Relaxed point defects in SiO2 (I-42d)

Each is one defect in a periodic cell, named by the atoms that it adds and removes. Nearby atoms may have rearranged, and its site needn't be the most stable one. Unless it was free, the lattice is the bulk crystal's, which may come from another functional.

One interstitial Cu atom (CuO32Si16, charge +2, atomic moments summing to 1 μB), loosely relaxed in r2SCAN:
49
Lattice="-9.8772 0 0 0 -9.8772 0 -4.9386 -4.9386 7.309" pbc="T T T"
Si -9.917 -5.24 0.184
O -4.165 -3.363 0.458
Cu -2.146 -2.964 0.547
O -0.4 -6.744 0.591
O -4.495 -8.186 0.762
O -10.224 -2.018 0.856
O -5.331 -5.695 1
O -4.972 -0.876 1.007
O -10.506 -9.295 1.083
O -9.614 -4.384 1.525
Si -10.073 -7.879 1.745
Si -4.552 -2.253 1.66
Si -4.852 -7.017 1.818
Si -9.567 -2.895 2.146
O -8.534 -7.936 2.233
O -2.988 -2.23 2.25
O -3.537 -6.608 2.654
O -8.126 -2.427 2.658
O -6.017 -7.5 2.811
O -5.551 -2.761 2.786
O -10.997 -7.614 3.027
Si -7.507 -7.507 3.402
O -10.62 -2.796 3.361
Si -6.875 -2.537 3.708
Si -12.115 -12.23 3.77
Si -12.342 -7.111 3.754
O -7.896 -6.059 4.005
O -12.127 -10.78 4.42
O -6.701 -11.046 4.566
O -12.991 -8.311 4.634
O -7.553 -8.531 4.659
O -11.965 -5.895 4.743
O -12.854 -3.431 4.702
O -7.009 -3.738 4.763
Si -7.669 -5.116 5.284
Si -7.336 -9.884 5.468
Si -12.488 -9.595 5.455
Si -12.57 -4.726 5.664
O -9.069 -4.847 6.01
O -8.732 -10.321 6.156
O -11.163 -9.188 6.307
O -13.66 -10.097 6.445
O -6.666 -5.819 6.404
O -13.945 -5.231 6.372
O -11.515 -14.202 6.82
O -6.345 -9.455 6.783
Si -9.862 -9.668 7.104
Si -9.987 -14.417 7.295
Si -5.339 -5.498 7.299

One interstitial Cu atom (CuO32Si16, charge +3), loosely relaxed in r2SCAN:
49
Lattice="-9.8772 0 0 0 -9.8772 0 -4.9386 -4.9386 7.309" pbc="T T T"
Si -9.699 -0.08 0.049
Si -0.083 -5.077 0.058
O -4.677 -3.82 0.703
O -10.168 -1.474 0.727
O -10.068 -6.469 0.813
O -5.457 -6.348 0.785
O -5.498 -1.282 0.793
O -4.394 -8.78 1.038
O -9.353 -3.943 1.036
Cu -2.682 -3.619 1.114
O -9.246 -8.94 1.209
Si -5.164 -2.555 1.673
Si -4.782 -7.415 1.797
Si -9.75 -2.583 1.797
Si -9.629 -7.553 1.925
O -3.625 -2.421 2.32
O -3.409 -6.78 2.393
O -11.208 -2.974 2.552
O -8.344 -7.025 2.738
O -6.21 -2.895 2.81
O -10.868 -7.812 2.929
O -8.703 -2.072 2.886
O -5.819 -7.779 2.975
Si -2.513 -12.244 3.569
Si -12.218 -7.193 3.553
Si -7.406 -12.27 3.808
Si -7.134 -7.293 3.77
O -12.257 -10.767 4.121
O -11.823 -5.84 4.329
O -6.778 -5.922 4.527
O -6.898 -10.95 4.608
O -12.89 -8.264 4.553
O -12.742 -3.418 4.696
O -7.571 -8.397 4.865
O -7.803 -3.531 4.856
Si -12.702 -9.68 5.269
Si -12.215 -4.759 5.451
Si -7.526 -9.822 5.567
Si -7.264 -4.844 5.616
O -4.218 -10.111 5.979
O -8.976 -10.311 6.063
O -10.895 -4.373 6.29
O -11.537 -9.617 6.393
O -13.381 -5.318 6.397
O -8.464 -5.481 6.511
O -6.009 -4.423 6.537
O -6.633 -9.558 7.012
Si -10.178 -10.062 7.096
Si -9.782 -4.962 7.291

One interstitial Cu atom (CuO32Si16, charge -1), loosely relaxed in r2SCAN:
49
Lattice="-9.8772 0 0 0 -9.8772 0 -4.9386 -4.9386 7.309" pbc="T T T"
Cu -2.175 -2.355 0.135
Si -4.939 -0.145 0.061
Si -9.876 -9.698 0.211
O -9.348 -3.403 0.563
O -5.248 -6.391 0.708
O -9.365 -8.263 0.774
O -10.291 -5.828 0.947
O -5.409 -1.438 0.892
O -4.423 -8.862 1.064
O -4.483 -3.915 1.058
O -10.172 -10.622 1.48
Si -10.221 -2.431 1.627
Si -4.916 -7.516 1.81
Si -9.856 -7.121 1.796
Si -5.023 -2.645 1.898
O -6.25 -7.832 2.652
O -11.114 -7.634 2.665
O -6.353 -3.112 2.671
O -8.925 -2.376 2.731
O -3.768 -6.992 2.814
O -8.653 -6.752 2.811
O -11.249 -3.152 2.756
O -3.883 -2.139 2.921
Si -7.615 -2.584 3.556
Si -12.341 -7.404 3.676
Si -7.402 -7.316 3.656
Si -2.537 -2.61 3.701
O -7.123 -11.08 4.253
O -12.653 -8.754 4.492
O -11.836 -11.243 4.553
O -7.862 -8.571 4.564
O -6.837 -6.111 4.572
O -11.981 -6.242 4.73
O -12.892 -3.773 4.718
O -7.866 -3.682 4.718
Si -7.286 -9.892 5.314
Si -12.157 -9.955 5.449
Si -12.415 -4.988 5.649
Si -7.371 -4.946 5.571
O -5.827 -9.602 5.926
O -10.817 -9.493 6.226
O -8.689 -5.492 6.357
O -13.294 -10.327 6.523
O -8.33 -10.332 6.468
O -11.139 -4.529 6.531
O -13.632 -5.402 6.613
O -6.213 -4.442 6.567
Si -14.66 -9.719 7.155
Si -9.686 -9.992 7.264

One interstitial H atom (HO12Si6, net moment 1 μB), relaxed in r2SCAN with the lattice free:
19
Lattice="-0.0006 5.0012 -0.0088 -5.002 5.0018 -0.017 -12.4873 12.4853 10.9221" pbc="T T T"
O -4.653 6.301 0.79
O -5.52 8.793 0.899
H -2.672 4.934 1.765
Si -5.107 7.501 1.767
O -6.377 7.021 2.636
O -3.884 7.887 2.742
Si -7.6 12.448 3.589
O -7.118 8.691 4.504
O -8.017 11.193 4.509
Si -7.559 9.944 5.419
O -8.799 9.491 6.344
O -11.3 15.401 6.299
Si -10.065 14.941 7.228
O -10.534 13.685 8.124
O -9.625 11.184 8.164
Si -15.09 17.448 9.038
O -16.351 17.009 9.943
O -13.848 17.908 9.956
Si -12.585 17.492 10.867

One interstitial He atom (HeO48Si24), relaxed in r2SCAN with the lattice free:
73
Lattice="-0.0003 -4.9556 7.3069 0.0002 4.9555 7.307 -14.8699 14.866 0.0001" pbc="T T T"
O -3.733 2.961 2.737
O -6.232 6.944 2.695
O -8.701 7.92 2.713
O -11.173 11.903 2.71
O -13.655 12.858 2.706
O -1.244 2.021 2.762
Si -7.464 7.423 3.621
Si -12.411 12.394 3.621
Si -2.498 2.484 3.66
O -7.948 6.177 4.524
O -6.974 8.653 4.544
O -12.891 11.165 4.548
O -11.928 13.645 4.518
O -2.981 1.237 4.563
O -2.027 3.716 4.586
Si -7.467 4.945 5.448
Si -12.405 9.919 5.448
Si -7.457 9.901 5.444
Si -12.414 14.874 5.444
Si -2.501 -0.001 5.479
Si -2.501 4.955 5.501
O -3.743 -0.476 6.394
O -1.259 0.474 6.394
O -8.706 4.466 6.363
O -3.746 4.481 6.411
O -6.231 5.433 6.36
O -1.256 5.428 6.411
O -13.641 9.431 6.36
O -8.693 9.424 6.365
O -11.166 10.398 6.363
O -6.22 10.397 6.351
O -13.651 14.378 6.351
O -11.178 15.351 6.365
Si -4.983 0.045 7.286
Si -0.019 -0.047 7.286
Si -0.009 4.91 7.296
Si -4.992 4.999 7.296
Si -9.93 9.911 7.279
Si -9.941 14.865 7.279
O -0.499 -1.327 8.141
O -4.503 1.325 8.141
O -0.48 3.62 8.138
O -4.521 6.289 8.138
O -9.454 6.192 8.189
O -10.418 8.672 8.189
O -9.447 11.15 8.192
O -10.424 13.626 8.192
O -5.46 3.802 8.272
O -5.462 8.764 8.261
O -14.412 11.062 8.272
O -14.409 16.011 8.261
Si -0.014 -2.514 9.12
Si -0.021 2.426 9.116
Si -4.987 2.512 9.12
He -2.501 4.955 9.083
Si -9.936 7.432 9.103
Si -4.981 7.483 9.116
Si -9.936 12.388 9.104
O -1.268 1.993 10.044
O -6.216 6.962 10.013
O -8.698 7.916 10.017
O -11.17 11.899 10.02
O -13.639 12.876 10.002
O -3.757 2.933 10.069
Si -7.461 7.426 10.928
Si -12.408 12.396 10.928
Si -2.503 2.469 10.967
O -7.943 6.174 11.825
O -11.923 13.642 11.831
O -2.975 1.238 11.893
O -2.021 3.716 11.87
O -6.981 8.655 11.855
O -12.898 11.167 11.851

One interstitial Li atom (LiO48Si24), relaxed in r2SCAN with the lattice free:
73
Lattice="0.0464 -4.9523 7.2943 0.0466 4.9509 7.2934 -14.9121 14.8543 -0.097" pbc="T T T"
Li -1.598 0.086 2.451
O -3.751 2.977 2.611
O -6.26 6.885 2.597
O -1.271 2.005 2.653
O -8.733 7.867 2.696
O -11.145 11.842 2.669
O -13.626 12.771 2.689
Si -2.499 2.648 3.563
Si -7.455 7.393 3.558
Si -12.382 12.287 3.601
O -1.969 3.983 4.284
O -6.936 8.651 4.426
O -7.89 6.174 4.519
O -12.864 11.026 4.488
O -11.917 13.509 4.544
O -2.901 1.49 4.618
Si -2.449 0.116 5.346
Si -7.38 4.926 5.404
Si -2.394 5.062 5.417
Si -12.341 9.829 5.435
Si -7.406 9.872 5.37
Si -12.352 14.793 5.417
O -3.663 -0.505 6.192
O -1.153 0.384 6.248
O -8.6 4.425 6.333
O -3.628 4.464 6.263
O -6.12 5.4 6.302
O -8.614 9.374 6.317
O -11.08 10.349 6.288
O -6.144 10.341 6.261
O -11.078 15.302 6.265
O -1.128 5.369 6.364
O -13.547 9.391 6.434
O -13.567 14.375 6.4
Si -4.912 9.8 7.146
Si -4.888 4.866 7.196
Si -9.856 9.865 7.223
Si -14.793 10.013 7.229
Si -14.854 14.956 7.175
O -14.458 16.357 7.886
O -5.37 3.562 8.012
O -5.38 8.492 7.965
O -14.37 11.374 7.994
O -4.441 1.071 8.148
O -9.384 6.163 8.125
O -10.359 8.635 8.138
O -9.387 11.111 8.134
O -10.362 13.592 8.121
O -4.395 6.031 8.212
O -0.405 -0.988 8.379
O -0.389 4.015 8.498
Si -4.947 2.35 8.989
Si -4.919 7.345 9.002
Si -9.868 7.394 9.048
Si -9.898 12.347 9.036
Si -14.836 12.525 9.029
Si -14.836 17.412 9.034
O -3.721 2.847 9.923
O -6.165 6.915 9.926
O -11.168 11.865 9.91
O -1.192 2.022 9.981
O -8.635 7.89 9.962
O -13.639 12.856 10.048
Si -2.448 2.545 10.856
Si -7.384 7.409 10.862
Si -12.366 12.313 10.89
O -2.001 4.032 11.418
O -7.862 6.176 11.787
O -6.87 8.65 11.756
O -12.829 11.033 11.755
O -11.852 13.5 11.855
O -2.8 1.507 12.025
Si -9.811 9.872 14.505

One interstitial N atom (NO48Si24, net moment 1 μB), relaxed in r2SCAN with the lattice free:
73
Lattice="0.0124 -4.9556 7.3111 0.0167 4.9611 7.3145 -14.8567 14.869 -0.0248" pbc="T T T"
O -1.287 1.991 2.713
O -6.244 6.925 2.725
O -11.205 11.894 2.702
O -3.768 2.938 2.761
O -8.717 7.89 2.758
O -13.684 12.923 2.852
Si -2.517 2.446 3.653
Si -7.473 7.402 3.658
Si -12.402 12.367 3.67
O -2.984 1.182 4.541
O -12.88 11.087 4.526
O -2.019 3.661 4.592
O -7.943 6.159 4.573
O -6.981 8.64 4.569
O -11.872 13.561 4.608
Si -2.507 -0.056 5.456
Si -7.436 4.927 5.484
Si -2.498 4.922 5.478
Si -12.41 9.878 5.485
Si -7.456 9.887 5.477
Si -12.37 14.823 5.49
O -1.246 0.416 6.349
O -11.092 15.306 6.337
O -3.732 -0.515 6.396
O -8.633 4.44 6.447
O -3.724 4.45 6.41
O -6.18 5.429 6.365
O -1.275 5.448 6.387
O -8.687 9.419 6.405
O -13.67 9.469 6.402
O -11.167 10.381 6.38
O -6.205 10.367 6.376
O -13.614 14.291 6.389
Si -0.03 -4.863 7.324
Si 0 -0.021 7.269
Si -4.968 4.944 7.311
Si -9.93 9.919 7.306
Si -4.974 9.894 7.302
Si -9.895 14.866 7.313
O -13.158 16.774 7.517
O -14.402 11.31 8.115
N -14.27 16.29 8.053
O -4.505 1.228 8.201
O -5.469 3.71 8.222
O -9.441 6.217 8.197
O -4.488 6.184 8.227
O -10.405 8.7 8.244
O -5.451 8.663 8.227
O -9.452 11.177 8.197
O -10.403 13.658 8.253
O -0.497 -1.102 8.351
O -0.495 3.907 8.367
Si -4.995 2.458 9.123
Si -9.941 7.436 9.127
Si -4.98 7.42 9.142
Si -9.935 12.395 9.139
Si -0.022 -2.416 9.17
Si -0.012 2.618 9.204
O -1.271 1.984 9.989
O -3.755 2.928 10.043
O -6.23 6.933 10.035
O -11.179 11.902 10.038
O -8.711 7.897 10.068
O -13.654 12.86 10.104
Si -2.51 2.431 10.935
Si -7.461 7.414 10.963
Si -12.404 12.345 10.989
O -2.97 1.172 11.829
O -12.872 11.062 11.845
O -2.022 3.655 11.865
O -7.929 6.168 11.874
O -6.958 8.646 11.877
O -11.926 13.557 11.939

One interstitial Ag atom (AgO48Si24, net moment 1 μB), relaxed in r2SCAN with the lattice free:
73
Lattice="-0.0036 -4.9935 7.3151 0.0036 4.9935 7.3151 -14.9944 14.9696 0" pbc="T T T"
O -3.717 2.905 2.732
O -6.325 7.011 2.65
O -8.785 7.957 2.729
O -11.264 12.027 2.698
O -13.784 12.887 2.718
O -1.167 2.085 2.866
Si -7.536 7.456 3.619
Si -12.508 12.481 3.618
Si -2.497 2.474 3.698
O -7.995 6.19 4.509
O -12.065 13.756 4.501
O -2.954 1.242 4.638
O -2.088 3.725 4.62
O -7.041 8.672 4.558
O -12.934 11.243 4.555
Si -7.554 4.951 5.445
Si -7.491 9.942 5.446
Si -12.468 9.985 5.445
Si -12.524 14.98 5.446
Si -2.514 -0.017 5.549
Si -2.51 4.976 5.532
O -8.809 4.503 6.354
O -3.796 4.56 6.419
O -6.314 5.403 6.363
O -1.224 5.393 6.419
O -13.708 9.533 6.363
O -8.731 9.503 6.378
O -11.214 10.433 6.354
O -6.249 10.422 6.354
O -13.766 14.5 6.354
O -11.284 15.419 6.378
O -3.766 -0.455 6.467
O -1.262 0.421 6.467
Si -0.009 -0.121 7.326
Si -5.019 0.087 7.326
Si -5.05 5.071 7.304
Si -9.98 9.972 7.284
Si -10.035 14.95 7.284
Si -14.965 19.852 7.304
O -0.367 3.496 8.035
O -4.654 6.457 8.035
O -0.453 -1.466 8.1
O -4.575 1.431 8.1
O -9.572 6.211 8.192
O -10.45 8.725 8.192
O -9.526 11.221 8.201
O -10.489 13.701 8.201
O -5.47 3.915 8.357
O -5.456 8.94 8.385
O -14.552 11.02 8.357
O -14.559 15.983 8.385
Si -0.011 2.37 9.135
Si -5.054 2.564 9.143
Ag -2.51 4.976 9.126
Si -10.011 7.468 9.102
Si -5.009 7.583 9.135
Si -14.969 12.371 9.143
Si -10.007 12.461 9.117
O -1.307 2.054 10.047
O -6.234 7.042 10.033
O -8.754 7.902 10.014
O -11.233 11.972 10.044
O -13.693 12.918 9.965
O -3.857 2.875 10.181
Si -7.51 7.448 10.933
Si -12.482 12.473 10.934
Si -2.527 2.485 11.013
O -7.953 6.173 11.816
O -12.024 13.739 11.824
O -2.936 1.234 11.935
O -7.085 8.686 11.871
O -12.978 11.257 11.873
O -2.07 3.717 11.953
